Relaxed structures: Ag(111) on CaWO4(001) (scheelite structure)

The metal film is strained to fit the substrate, and the learned potential PET-MAD placed it. DFT then relaxed the substrate's upper half and the film's two nearest planes, with the rest of the film rigid.

The substrate's slab alone (16 Ca, 64 O and 16 W atoms), relaxed in r2SCAN+rVV10:
96
Lattice="5.2165 0 0 0 20.8662 0 0 0 30.8586" pbc="T T F"
O 4.069 0.885 5.5
O 1.153 4.341 5.501
O 4.069 6.101 5.5
O 1.153 9.557 5.501
O 4.069 11.318 5.5
O 1.153 14.774 5.501
O 4.069 16.535 5.5
O 1.153 19.99 5.501
W 0.002 0.004 6.503
Ca 2.61 2.612 6.505
W 0.002 5.221 6.503
Ca 2.61 7.829 6.505
W 0.002 10.437 6.503
Ca 2.61 13.045 6.505
W 0.002 15.654 6.503
Ca 2.61 18.262 6.505
O 0.915 1.295 7.402
O 4.304 3.931 7.402
O 0.915 6.512 7.402
O 4.304 9.147 7.402
O 0.915 11.728 7.402
O 4.304 14.364 7.402
O 0.915 16.945 7.402
O 4.304 19.58 7.402
O 3.473 1.25 8.287
O 1.745 3.975 8.285
O 3.473 6.466 8.287
O 1.745 9.191 8.285
O 3.473 11.683 8.287
O 1.745 14.408 8.285
O 3.473 16.899 8.287
O 1.745 19.624 8.285
W 2.61 0.003 9.245
Ca 0.001 2.611 9.237
W 2.61 5.219 9.245
Ca 0.001 7.827 9.237
W 2.61 10.436 9.245
Ca 0.001 13.044 9.237
W 2.61 15.652 9.245
Ca 0.001 18.26 9.237
O 1.349 0.814 10.221
O 3.867 4.403 10.221
O 1.349 6.03 10.221
O 3.867 9.62 10.221
O 1.349 11.247 10.221
O 3.867 14.836 10.221
O 1.349 16.463 10.221
O 3.867 20.053 10.221
O 3.843 1.789 11.102
O 1.375 3.428 11.101
O 3.843 7.005 11.102
O 1.375 8.645 11.101
O 3.843 12.222 11.102
O 1.375 13.861 11.101
O 3.843 17.438 11.102
O 1.375 19.078 11.101
Ca 0.001 0.001 12.074
W 2.609 2.609 12.097
Ca 0.001 5.217 12.074
W 2.609 7.825 12.097
Ca 0.001 10.434 12.074
W 2.609 13.042 12.097
Ca 0.001 15.65 12.074
W 2.609 18.258 12.097
O 1.726 1.36 13.041
O 3.492 3.859 13.04
O 1.726 6.577 13.041
O 3.492 9.075 13.04
O 1.726 11.793 13.041
O 3.492 14.292 13.04
O 1.726 17.01 13.041
O 3.492 19.508 13.04
O 4.29 1.326 13.908
O 0.93 3.892 13.908
O 4.29 6.543 13.908
O 0.93 9.109 13.908
O 4.29 11.759 13.908
O 0.93 14.325 13.908
O 4.29 16.976 13.908
O 0.93 19.542 13.908
Ca 2.61 0 14.812
W 0.003 2.608 14.806
Ca 2.61 5.217 14.812
W 0.003 7.825 14.806
Ca 2.61 10.434 14.812
W 0.003 13.042 14.806
Ca 2.61 15.65 14.812
W 0.003 18.258 14.806
O 1.143 1.721 15.811
O 4.08 3.496 15.812
O 1.143 6.937 15.811
O 4.08 8.713 15.812
O 1.143 12.154 15.811
O 4.08 13.93 15.812
O 1.143 17.37 15.811
O 4.08 19.146 15.812

The strained film alone (56 Ag atoms), relaxed in r2SCAN+rVV10:
56
Lattice="5.2165 0 0 0 20.8662 0 0 0 30.8586" pbc="T T F"
Ag 1.023 0.699 18.259
Ag 3.632 2.189 18.259
Ag 1.023 3.68 18.259
Ag 3.632 5.17 18.259
Ag 1.023 6.661 18.259
Ag 3.632 8.151 18.259
Ag 1.023 9.642 18.259
Ag 3.632 11.132 18.259
Ag 1.023 12.623 18.259
Ag 3.632 14.113 18.259
Ag 1.023 15.603 18.259
Ag 3.632 17.094 18.259
Ag 1.023 18.584 18.259
Ag 3.632 20.075 18.259
Ag 2.749 0.699 20.522
Ag 0.141 2.189 20.522
Ag 2.749 3.68 20.522
Ag 0.141 5.17 20.522
Ag 2.749 6.661 20.522
Ag 0.141 8.151 20.522
Ag 2.749 9.642 20.522
Ag 0.141 11.132 20.522
Ag 2.749 12.623 20.522
Ag 0.141 14.113 20.522
Ag 2.749 15.604 20.522
Ag 0.141 17.094 20.522
Ag 2.749 18.584 20.522
Ag 0.141 20.075 20.522
Ag 4.473 0.701 22.784
Ag 1.864 2.191 22.784
Ag 4.473 3.682 22.784
Ag 1.864 5.172 22.784
Ag 4.473 6.663 22.784
Ag 1.864 8.153 22.784
Ag 4.473 9.643 22.784
Ag 1.864 11.134 22.784
Ag 4.473 12.624 22.784
Ag 1.864 14.115 22.784
Ag 4.473 15.605 22.784
Ag 1.864 17.096 22.784
Ag 4.473 18.586 22.784
Ag 1.864 20.076 22.784
Ag 0.995 0.701 25.137
Ag 3.603 2.191 25.137
Ag 0.995 3.682 25.137
Ag 3.603 5.172 25.137
Ag 0.995 6.662 25.137
Ag 3.603 8.153 25.137
Ag 0.995 9.643 25.137
Ag 3.603 11.134 25.137
Ag 0.995 12.624 25.137
Ag 3.603 14.115 25.137
Ag 0.995 15.605 25.137
Ag 3.603 17.096 25.137
Ag 0.995 18.586 25.137
Ag 3.603 20.076 25.137
